Relaxed structures: W(110) on Ta2O5(111) (B-type pentoxide structure)

The metal film is strained to fit the substrate, and the learned potential PET-MAD placed it. DFT then relaxed the substrate's upper half and the film's two nearest planes, with the rest of the film rigid.

The substrate's slab alone (60 O and 24 Ta atoms), relaxed in r2SCAN+rVV10:
84
Lattice="6.8346 0 0 -0.9056 14.6507 0 0 0 28.7779" pbc="T T F"
O 2.643 1.044 5.5
O 2.19 8.37 5.5
O 0.061 6.979 5.936
O -0.392 14.304 5.936
O 2.413 4.797 5.952
O 1.961 12.122 5.952
O 0.587 2.85 6.247
O 0.134 10.175 6.247
Ta 2.49 2.67 6.421
O 4.475 2.781 6.409
Ta 2.071 6.576 6.381
Ta 2.038 9.995 6.421
O 4.022 10.106 6.409
Ta 1.618 13.901 6.381
O 3.934 6.971 7.013
O 3.481 14.296 7.013
O 5.806 4.953 7.202
O 5.353 12.278 7.202
Ta 5.79 6.835 7.433
Ta 5.337 14.161 7.433
Ta 5.96 3.128 7.468
Ta 5.508 10.454 7.468
O 1.188 6.394 7.989
O 0.735 13.72 7.989
O 2.382 2.05 8.139
O 1.929 9.376 8.139
O 6.637 1.28 8.318
O 6.184 8.605 8.318
O 0.588 3.772 9.036
O 0.135 11.097 9.036
O 4.845 3.111 9.109
O 4.392 10.436 9.109
O 5.779 6.126 9.492
O 5.326 13.452 9.492
Ta 1.219 1.891 9.84
O 2.915 5.445 9.83
Ta 1.007 5.528 9.813
Ta 0.767 9.217 9.84
O 2.462 12.77 9.83
Ta 0.554 12.854 9.813
O 1.555 0.135 10.263
O 1.102 7.46 10.263
O 4.431 0.711 10.404
O 3.978 8.037 10.404
O 2.632 2.698 10.835
Ta 4.567 2.664 10.826
Ta 4.35 6.28 10.811
O 2.178 10.023 10.836
Ta 4.113 9.99 10.826
Ta 3.898 13.605 10.81
O 6.557 2.119 11.063
O 6.105 9.445 11.064
O 0.638 5.051 11.563
O 0.185 12.377 11.563
O 4.915 4.395 11.655
O 4.462 11.721 11.656
O 5.677 6.857 12.308
O 5.223 14.184 12.306
O 3.09 6.138 12.486
O 2.637 13.462 12.486
O 4.501 1.79 12.826
O 4.049 9.115 12.822
O 1.653 1.27 13.109
O 1.202 8.593 13.115
Ta 6.525 1.282 13.23
Ta 6.377 5.017 13.223
Ta 6.073 8.606 13.23
Ta 5.924 12.342 13.223
O 6.572 3.217 13.564
O 6.119 10.543 13.565
Ta 3.121 1.743 14.071
Ta 2.674 9.064 14.073
Ta 2.983 5.636 14.208
Ta 2.528 12.964 14.207
O 0.999 5.576 14.254
O 0.548 12.899 14.254
O 4.849 5.325 14.393
O 4.399 12.653 14.393
O 2.877 3.532 14.565
O 2.429 10.853 14.565
O 6.257 0.806 14.875
O 5.791 8.135 14.874
O 3.37 0.105 15.027
O 2.919 7.425 15.029

The substrate's slab alone (60 O and 24 Ta atoms), relaxed in r2SCAN+rVV10:
84
Lattice="6.8346 0 0 -0.9056 14.6507 0 0 0 28.7779" pbc="T T F"
O 2.643 1.044 5.5
O 2.19 8.37 5.5
O 0.061 6.979 5.936
O -0.392 14.304 5.936
O 2.413 4.797 5.952
O 1.961 12.122 5.952
O 0.587 2.85 6.247
O 0.134 10.175 6.247
Ta 2.49 2.67 6.421
O 4.475 2.781 6.409
Ta 2.071 6.576 6.381
Ta 2.038 9.995 6.421
O 4.022 10.106 6.409
Ta 1.618 13.901 6.381
O 3.934 6.971 7.013
O 3.481 14.296 7.013
O 5.806 4.953 7.202
O 5.353 12.278 7.202
Ta 5.79 6.835 7.433
Ta 5.337 14.161 7.433
Ta 5.96 3.128 7.468
Ta 5.508 10.454 7.468
O 1.188 6.394 7.989
O 0.735 13.72 7.989
O 2.382 2.05 8.139
O 1.929 9.376 8.139
O 6.637 1.28 8.318
O 6.184 8.605 8.318
O 0.588 3.772 9.036
O 0.135 11.097 9.036
O 4.845 3.111 9.109
O 4.392 10.436 9.109
O 5.779 6.126 9.492
O 5.326 13.452 9.492
Ta 1.219 1.891 9.84
O 2.915 5.445 9.83
Ta 1.007 5.528 9.813
Ta 0.767 9.217 9.84
O 2.462 12.77 9.83
Ta 0.554 12.854 9.813
O 1.555 0.135 10.263
O 1.102 7.46 10.263
O 4.431 0.711 10.404
O 3.978 8.037 10.404
O 2.602 2.733 10.811
Ta 4.529 2.683 10.839
Ta 4.335 6.288 10.827
Ta 4.076 10.008 10.839
O 2.149 10.059 10.811
Ta 3.883 13.613 10.827
O 6.577 2.06 11.168
O 6.124 9.385 11.168
O 4.949 4.407 11.632
O 0.685 5.067 11.561
O 4.496 11.733 11.632
O 0.232 12.392 11.561
O 5.734 6.898 12.345
O 5.281 14.223 12.345
O 3.158 6.123 12.532
O 2.706 13.448 12.532
O 4.341 1.796 12.663
O 3.889 9.121 12.663
Ta 6.573 1.354 13.222
Ta 6.421 5.06 13.211
Ta 6.12 8.679 13.222
Ta 5.968 12.386 13.211
O 6.568 3.235 13.466
O 6.115 10.56 13.466
O 1.595 1.213 13.639
O 1.142 8.538 13.639
Ta 3.052 5.515 14.248
Ta 2.599 12.84 14.248
Ta 3.457 1.607 14.268
O 1.064 5.409 14.27
Ta 3.004 8.933 14.268
O 0.611 12.735 14.27
O 4.954 5.336 14.426
O 4.501 12.662 14.426
O 5.471 1.205 14.716
O 3.12 3.386 14.707
O 5.019 8.53 14.716
O 2.668 10.711 14.707
O 2.893 7.147 15.16
O 2.441 14.473 15.16

The strained film alone (56 W atoms), relaxed in r2SCAN+rVV10:
56
Lattice="6.8346 0 0 -0.9056 14.6507 0 0 0 28.7779" pbc="T T F"
W 1.373 0.582 17.486
W 5.702 1.629 17.486
W 3.197 2.675 17.486
W 0.691 3.721 17.486
W 5.02 4.768 17.486
W 2.515 5.814 17.486
W 0.009 6.861 17.486
W 4.338 7.907 17.486
W 1.832 8.954 17.486
W 6.161 10 17.486
W 3.656 11.047 17.486
W 1.15 12.093 17.486
W 5.479 13.14 17.486
W 2.973 14.186 17.486
W 6.045 0.063 19.635
W 3.54 1.11 19.635
W 1.034 2.156 19.635
W 5.363 3.203 19.635
W 2.857 4.249 19.635
W 0.352 5.296 19.635
W 4.681 6.342 19.635
W 2.175 7.388 19.635
W -0.33 8.435 19.635
W 3.999 9.482 19.635
W 1.493 10.528 19.635
W 5.822 11.574 19.635
W 3.316 12.621 19.635
W 0.811 13.667 19.635
W 1.374 0.587 21.859
W 5.703 1.633 21.859
W 3.197 2.68 21.859
W 0.692 3.726 21.859
W 5.021 4.773 21.859
W 2.515 5.819 21.859
W 0.01 6.866 21.859
W 4.339 7.912 21.859
W 1.833 8.959 21.859
W 6.162 10.005 21.859
W 3.656 11.052 21.859
W 1.151 12.098 21.859
W 5.48 13.145 21.859
W 2.974 14.191 21.859
W 6.044 0.063 24.094
W 3.539 1.11 24.094
W 1.033 2.156 24.094
W 5.362 3.203 24.094
W 2.856 4.249 24.094
W 0.351 5.296 24.094
W 4.68 6.342 24.094
W 2.174 7.389 24.094
W -0.332 8.435 24.094
W 3.997 9.482 24.094
W 1.492 10.528 24.094
W 5.821 11.575 24.094
W 3.315 12.621 24.094
W 0.81 13.668 24.094
